Relaxed surfaces of Cr3Al7Te14 (P3)

Miller indices refer to the conventional cell with roughly a = 10.9 Å, c = 14.0 Å. A slab's termination, or an adsorbate's site, needn't be the most stable one. Unless it was free, the lattice is the bulk crystal's, which may come from another functional.

A (0001) slab (14 Al, 6 Cr and 28 Te atoms, net moment 22 μB), relaxed in r2SCAN+rVV10 with the first 21 atoms held:
48
Lattice="10.9598 0 0 -5.4799 9.4914 0 0 0 24.7293" pbc="T T F"
Te 4.75 0.876 10.838
Te 0.773 2.287 10.825
Te 7.827 3.675 10.838
Te 3.864 4.94 10.838
Te 0 6.328 10.812
Te -3.886 7.679 10.825
Te 3.113 9.018 10.825
Al 0 0 12.186
Cr 7.096 1.378 12.242
Cr 3.126 2.657 12.242
Cr 6.218 5.456 12.242
Cr -0.748 4.169 12.279
Cr 2.244 6.759 12.279
Cr -1.496 8.055 12.279
Te 2.362 0.402 13.698
Te 9.431 1.844 13.698
Te 5.48 3.164 13.704
Te 4.647 7.245 13.698
Te 1.594 4.502 13.774
Te -2.378 5.86 13.774
Te 0.784 8.621 13.774
Te 5.48 3.164 7.143
Te 2.373 0.415 7.155
Te 9.414 1.847 7.155
Te 1.478 4.594 7.208
Te -2.24 5.915 7.208
Te 4.653 7.229 7.155
Te 0.762 8.474 7.208
Al 4.799 0.832 8.21
Al 0.856 2.326 8.184
Al 7.84 3.74 8.21
Al 3.801 4.92 8.21
Al -3.893 7.587 8.184
Al 3.037 9.07 8.184
Al 2.34 0.442 16.267
Al 9.407 1.806 16.267
Al 5.48 3.164 16.27
Al 1.559 4.551 16.326
Al -2.318 5.866 16.326
Al 4.692 7.244 16.267
Al 0.759 8.566 16.326
Te 4.669 0.913 17.501
Te 0.789 2.25 17.489
Te 7.835 3.588 17.501
Te 3.935 4.991 17.501
Te -3.925 7.683 17.489
Te 3.137 9.049 17.489
Te 0 6.328 17.599
